Relaxed structures from a DFT study of these cases:
- the Ru-Cl pair (Ru on Cu's site and Cl on Cu's site) in Cu (Fm-3m); 108-site supercell
- Ru on Cu's site in Cu (Fm-3m); 108-site supercell
- Cl on Cu's site in Cu (Fm-3m); 108-site supercell

They can include metastable forms, forms that only their symmetry keeps from distorting, and reference structures, such as a clean host or a free molecule. Many lattices were held, and may come from another functional. Learned potentials proposed many of the starting structures, and made any amorphous part.

A supercell with Ru in place of Cu and Cl in place of Cu (1 Cl, 106 Cu and 1 Ru atoms), relaxed in r2SCAN:
108
Lattice="0 0 10.7158 10.7158 0 0 0 10.7158 0" pbc="T T T"
Cu 0.054 0.047 0
Cu 3.576 0.005 0
Cu 1.81 1.804 0
Cu 5.344 1.799 0
Cu 8.957 1.81 0
Cu 0.02 3.574 0
Cu 3.575 3.571 0
Cu 7.139 3.566 0
Cu 1.812 5.333 0
Cu 5.341 5.335 0
Cu 8.938 5.342 0
Cu 0.069 7.079 0
Cu 3.57 7.125 0
Cu 7.092 7.083 0
Cu 1.799 8.924 0
Cu 5.33 8.906 0
Cl 8.811 8.977 0
Ru 7.164 10.7 0
Cu 1.793 0.008 1.792
Cu 5.33 0.014 1.809
Cu 0.02 1.804 1.799
Cu 3.563 1.797 1.796
Cu 7.13 1.814 1.81
Cu 1.793 3.575 1.794
Cu 5.346 3.58 1.796
Cu 8.935 3.576 1.795
Cu 0.013 5.346 1.793
Cu 7.136 5.349 1.794
Cu 3.568 5.351 1.795
Cu 1.798 7.132 1.794
Cu 5.339 7.125 1.8
Cu 8.941 7.078 1.844
Cu 0.063 8.921 1.839
Cu 3.567 8.926 1.795
Cu 8.958 0.079 1.903
Cu 7.063 8.906 1.909
Cu 0.018 0.006 3.593
Cu 3.56 0.01 3.579
Cu 7.131 0.015 3.595
Cu 1.792 1.797 3.58
Cu 5.343 1.8 3.586
Cu 8.931 1.825 3.607
Cu 0.012 3.578 3.579
Cu 3.566 3.577 3.579
Cu 7.134 3.583 3.579
Cu 8.934 5.337 3.592
Cu 1.789 5.355 3.578
Cu 5.346 5.351 3.581
Cu 0.01 7.135 3.58
Cu 3.565 7.132 3.579
Cu 7.137 7.126 3.594
Cu 1.807 8.926 3.591
Cu 5.319 8.929 3.608
Cu 8.939 8.922 3.602
Cu 1.791 0.009 5.358
Cu 5.34 0.014 5.358
Cu 8.933 0.014 5.358
Cu 0.012 1.798 5.358
Cu 3.565 1.799 5.358
Cu 7.131 1.804 5.358
Cu 1.79 3.577 5.358
Cu 5.344 3.578 5.358
Cu 8.933 3.584 5.358
Cu 0.011 5.354 5.358
Cu 3.566 5.353 5.358
Cu 7.136 5.353 5.358
Cu 1.789 7.134 5.358
Cu 5.345 7.132 5.358
Cu 8.937 7.127 5.358
Cu 0.018 8.923 5.358
Cu 3.56 8.927 5.358
Cu 7.132 8.928 5.358
Cu 0.018 0.006 7.123
Cu 3.56 0.01 7.137
Cu 7.131 0.015 7.121
Cu 1.792 1.797 7.136
Cu 5.343 1.8 7.13
Cu 8.931 1.825 7.109
Cu 0.012 3.578 7.137
Cu 3.566 3.577 7.137
Cu 7.134 3.583 7.137
Cu 8.934 5.337 7.124
Cu 1.789 5.355 7.138
Cu 5.346 5.351 7.135
Cu 0.01 7.135 7.136
Cu 3.565 7.132 7.137
Cu 7.137 7.126 7.122
Cu 1.807 8.926 7.124
Cu 5.319 8.929 7.108
Cu 8.939 8.922 7.114
Cu 8.958 0.079 8.813
Cu 7.063 8.906 8.807
Cu 1.793 0.008 8.924
Cu 5.33 0.014 8.906
Cu 0.02 1.804 8.917
Cu 3.563 1.797 8.919
Cu 7.13 1.814 8.906
Cu 1.793 3.575 8.921
Cu 5.346 3.58 8.92
Cu 8.935 3.576 8.921
Cu 0.013 5.346 8.923
Cu 7.136 5.349 8.922
Cu 3.568 5.351 8.921
Cu 1.798 7.132 8.922
Cu 5.339 7.125 8.916
Cu 8.941 7.078 8.872
Cu 0.063 8.921 8.877
Cu 3.567 8.926 8.921

A supercell with Ru in place of Cu and Cl in place of Cu (1 Cl, 106 Cu and 1 Ru atoms), relaxed in r2SCAN:
108
Lattice="0 0 10.7158 10.7158 0 0 0 10.7158 0" pbc="T T T"
Cl 3.318 0 0
Ru 7.174 0 0
Cu 10.682 0 0
Cu 5.403 1.848 0
Cu 8.95 1.825 0
Cu 1.713 1.871 0
Cu 3.576 3.594 0
Cu 7.166 3.598 0
Cu 10.702 3.604 0
Cu 1.782 5.358 0
Cu 5.369 5.358 0
Cu 8.936 5.358 0
Cu 3.576 7.122 0
Cu 7.166 7.118 0
Cu 10.702 7.112 0
Cu 1.713 8.845 0
Cu 5.403 8.868 0
Cu 8.95 8.891 0
Cu 5.403 0 1.848
Cu 8.95 0 1.825
Cu 3.579 1.85 1.85
Cu 7.156 1.815 1.815
Cu 10.704 1.802 1.802
Cu 1.779 3.589 1.801
Cu 5.363 3.588 1.795
Cu 8.931 3.587 1.801
Cu 3.571 5.358 1.799
Cu 7.147 5.358 1.796
Cu 10.712 5.358 1.8
Cu 1.779 7.127 1.801
Cu 5.363 7.127 1.795
Cu 8.931 7.128 1.801
Cu 3.579 8.866 1.85
Cu 7.156 8.901 1.815
Cu 10.704 8.914 1.802
Cu 1.713 0 1.871
Cu 3.576 0 3.594
Cu 7.166 0 3.598
Cu 10.702 0 3.604
Cu 1.779 1.801 3.589
Cu 5.363 1.795 3.588
Cu 8.931 1.801 3.587
Cu 3.571 3.595 3.595
Cu 7.146 3.584 3.584
Cu 10.711 3.582 3.582
Cu 1.779 5.358 3.581
Cu 5.362 5.358 3.58
Cu 8.929 5.358 3.583
Cu 3.571 7.121 3.595
Cu 7.146 7.132 3.584
Cu 10.711 7.134 3.582
Cu 1.779 8.915 3.589
Cu 5.363 8.92 3.588
Cu 8.931 8.915 3.587
Cu 1.782 0 5.358
Cu 5.369 0 5.358
Cu 8.936 0 5.358
Cu 3.571 1.799 5.358
Cu 7.147 1.796 5.358
Cu 10.712 1.8 5.358
Cu 1.779 3.581 5.358
Cu 5.362 3.58 5.358
Cu 8.929 3.583 5.358
Cu 3.572 5.358 5.358
Cu 7.147 5.358 5.358
Cu 10.71 5.358 5.358
Cu 1.779 7.135 5.358
Cu 5.362 7.136 5.358
Cu 8.929 7.133 5.358
Cu 3.571 8.917 5.358
Cu 7.147 8.92 5.358
Cu 10.712 8.916 5.358
Cu 3.576 0 7.122
Cu 7.166 0 7.118
Cu 10.702 0 7.112
Cu 1.779 1.801 7.127
Cu 5.363 1.795 7.127
Cu 8.931 1.801 7.128
Cu 3.571 3.595 7.121
Cu 7.146 3.584 7.132
Cu 10.711 3.582 7.134
Cu 1.779 5.358 7.135
Cu 5.362 5.358 7.136
Cu 8.929 5.358 7.133
Cu 3.571 7.121 7.121
Cu 7.146 7.132 7.132
Cu 10.711 7.134 7.134
Cu 1.779 8.915 7.127
Cu 5.363 8.92 7.127
Cu 8.931 8.915 7.128
Cu 1.713 0 8.845
Cu 5.403 0 8.868
Cu 8.95 0 8.891
Cu 3.579 1.85 8.866
Cu 7.156 1.815 8.901
Cu 10.704 1.802 8.914
Cu 1.779 3.589 8.915
Cu 5.363 3.588 8.92
Cu 8.931 3.587 8.915
Cu 3.571 5.358 8.917
Cu 7.147 5.358 8.92
Cu 10.712 5.358 8.916
Cu 1.779 7.127 8.915
Cu 5.363 7.127 8.92
Cu 8.931 7.128 8.915
Cu 3.579 8.866 8.866
Cu 7.156 8.901 8.901
Cu 10.704 8.914 8.914

A supercell with Ru in place of Cu and Cl in place of Cu (1 Cl, 106 Cu and 1 Ru atoms), relaxed in r2SCAN:
108
Lattice="0 0 10.7158 10.7158 0 0 0 10.7158 0" pbc="T T T"
Cu 1.81 1.789 0.022
Cu 5.318 1.806 0.024
Cu 8.949 1.805 0.004
Cu 0.013 3.585 0.01
Cu 3.566 3.587 0.007
Cu 7.136 3.587 0.011
Cu 1.791 5.363 0.006
Cu 5.351 5.366 0.007
Cu 8.933 5.382 0.022
Cu 0.015 7.138 0.007
Cu 3.566 7.138 0.007
Cu 7.137 7.142 0.006
Cu 1.794 8.923 0.007
Cu 5.334 8.906 0.005
Cu 8.95 8.89 0.024
Cu 0.015 10.708 0.011
Cu 3.57 10.709 0.006
Ru 7.142 10.714 0.011
Cu 0.016 1.791 1.789
Cu 3.565 1.791 1.793
Cu 7.135 1.809 1.803
Cu 1.791 3.584 1.786
Cu 5.347 3.589 1.79
Cu 8.934 3.588 1.789
Cu 0.012 5.363 1.786
Cu 3.568 5.364 1.789
Cu 7.135 5.365 1.787
Cu 1.793 7.14 1.789
Cu 5.346 7.138 1.79
Cu 8.935 7.137 1.793
Cu 0.017 8.919 1.79
Cu 3.566 8.917 1.79
Cu 7.135 8.901 1.808
Cu 1.793 10.707 1.787
Cu 5.329 10.707 1.808
Cu 8.953 10.707 1.803
Cu 8.934 1.79 3.549
Cu 1.806 1.789 3.553
Cu 5.33 1.79 3.555
Cu 0.012 3.584 3.56
Cu 3.567 3.582 3.568
Cu 7.134 3.587 3.565
Cu 1.791 5.363 3.568
Cu 5.347 5.364 3.568
Cu 8.933 5.378 3.553
Cu 0.01 7.139 3.568
Cu 3.568 7.14 3.567
Cu 7.135 7.136 3.574
Cu 1.792 8.919 3.568
Cu 5.346 8.918 3.572
Cu 8.934 8.902 3.555
Cu 0.015 10.706 3.565
Cu 3.564 10.707 3.574
Cu 7.134 10.706 3.557
Cu 0.074 1.787 5.291
Cu 3.568 1.788 5.348
Cu 7.072 1.786 5.29
Cu 5.342 3.584 5.349
Cu 8.931 3.646 5.291
Cu 5.347 7.14 5.349
Cu 8.932 7.14 5.348
Cu 0.012 8.914 5.349
Cu 3.568 8.919 5.349
Cu 8.93 10.644 5.29
Cu 1.797 3.583 5.352
Cu 0.011 5.368 5.352
Cu 3.569 5.363 5.35
Cu 7.132 5.368 5.353
Cu 1.791 7.141 5.35
Cu 7.132 8.915 5.351
Cu 1.796 10.704 5.353
Cu 5.343 10.704 5.351
Cl 8.942 1.798 7.022
Cu 1.807 1.788 7.144
Cu 5.332 1.791 7.139
Cu 0.063 3.635 7.15
Cu 3.568 3.586 7.143
Cu 7.08 3.64 7.145
Cu 1.807 5.379 7.143
Cu 5.331 5.381 7.143
Cu 8.932 5.379 7.144
Cu 0.014 7.14 7.143
Cu 3.568 7.14 7.144
Cu 7.132 7.137 7.139
Cu 1.809 8.903 7.143
Cu 5.331 8.903 7.138
Cu 8.935 8.904 7.139
Cu 0.068 10.652 7.145
Cu 3.565 10.704 7.139
Cu 7.082 10.653 7.15
Cu 3.568 1.792 8.937
Cu 1.798 3.583 8.937
Cu 5.339 3.589 8.935
Cu 0.011 5.37 8.937
Cu 3.568 5.365 8.937
Cu 7.136 5.37 8.937
Cu 1.793 7.14 8.937
Cu 5.349 7.14 8.936
Cu 8.936 7.14 8.937
Cu 0.017 8.911 8.935
Cu 3.568 8.921 8.936
Cu 7.142 8.9 8.918
Cu 1.798 10.708 8.937
Cu 5.328 10.714 8.918
Cu 0.067 1.79 8.985
Cu 7.083 1.822 8.966
Cu 8.934 3.639 8.985
Cu 8.966 10.655 8.966

A supercell with Ru in place of Cu and Cl in place of Cu (1 Cl, 106 Cu and 1 Ru atoms), relaxed in r2SCAN:
108
Lattice="0 0 10.7158 10.7158 0 0 0 10.7158 0" pbc="T T T"
Cu 0.013 0.027 0
Cu 3.595 0.022 0
Ru 7.134 0.01 0
Cu 1.801 1.789 0
Cu 5.337 1.807 0
Cu 8.946 1.808 0
Cu 7.122 3.549 0
Cu 0.014 3.568 0
Cu 3.584 3.56 0
Cu 1.832 5.312 0
Cu 5.354 5.343 0
Cu 8.874 5.287 0
Cu 3.576 7.13 0
Cu 7.117 7.131 0
Cl 10.582 7.277 0
Cu 5.336 8.913 0
Cu 1.857 8.985 0
Cu 8.895 8.964 0
Cu 1.798 0.016 1.796
Cu 5.335 0.006 1.814
Cu 8.948 0.013 1.814
Cu 0.01 1.795 1.801
Cu 3.57 1.793 1.799
Cu 7.138 1.809 1.814
Cu 1.795 3.568 1.797
Cu 5.351 3.574 1.799
Cu 8.927 3.569 1.802
Cu 0.009 5.297 1.845
Cu 3.576 5.349 1.797
Cu 7.128 5.346 1.796
Cu 1.847 7.135 1.845
Cu 5.349 7.134 1.801
Cu 3.575 8.933 1.802
Cu 7.131 8.912 1.814
Cu 8.866 7.122 1.872
Cu 0.022 8.993 1.872
Cu 0.006 0.025 3.601
Cu 3.571 0.008 3.586
Cu 7.139 0.005 3.578
Cu 1.795 1.793 3.582
Cu 5.354 1.79 3.586
Cu 8.925 1.793 3.584
Cu 0.002 3.554 3.597
Cu 3.574 3.57 3.582
Cu 7.136 3.572 3.586
Cu 5.351 5.349 3.582
Cu 8.925 5.345 3.591
Cu 1.792 5.352 3.586
Cu 0.005 7.139 3.595
Cu 3.59 7.142 3.597
Cu 7.118 7.138 3.601
Cu 1.799 8.935 3.591
Cu 5.351 8.934 3.584
Cu 8.925 8.935 3.591
Cu 1.793 0.011 5.358
Cu 5.357 0.008 5.358
Cu 8.922 0.009 5.358
Cu 0.002 1.79 5.358
Cu 3.577 1.79 5.358
Cu 7.136 1.787 5.358
Cu 1.793 3.569 5.358
Cu 5.354 3.567 5.358
Cu 8.924 3.57 5.358
Cu 0.002 5.347 5.358
Cu 3.575 5.35 5.358
Cu 7.133 5.351 5.358
Cu 1.797 7.142 5.358
Cu 5.354 7.142 5.358
Cu 8.921 7.141 5.358
Cu 0.003 8.939 5.358
Cu 3.574 8.935 5.358
Cu 7.135 8.937 5.358
Cu 0.006 0.025 7.115
Cu 3.571 0.008 7.13
Cu 7.139 0.005 7.138
Cu 1.795 1.793 7.134
Cu 5.354 1.79 7.13
Cu 8.925 1.793 7.132
Cu 0.002 3.554 7.119
Cu 3.574 3.57 7.134
Cu 7.136 3.572 7.13
Cu 5.351 5.349 7.134
Cu 8.925 5.345 7.124
Cu 1.792 5.352 7.13
Cu 0.005 7.139 7.121
Cu 3.59 7.142 7.119
Cu 7.118 7.138 7.115
Cu 1.799 8.935 7.124
Cu 5.351 8.934 7.132
Cu 8.925 8.935 7.125
Cu 8.866 7.122 8.844
Cu 0.022 8.993 8.844
Cu 1.798 0.016 8.92
Cu 5.335 0.006 8.901
Cu 8.948 0.013 8.902
Cu 0.01 1.795 8.915
Cu 3.57 1.793 8.916
Cu 7.138 1.809 8.901
Cu 1.795 3.568 8.919
Cu 5.351 3.574 8.916
Cu 8.927 3.569 8.914
Cu 0.009 5.297 8.871
Cu 3.576 5.349 8.919
Cu 7.128 5.346 8.92
Cu 1.847 7.135 8.871
Cu 5.349 7.134 8.915
Cu 3.575 8.933 8.914
Cu 7.131 8.912 8.902
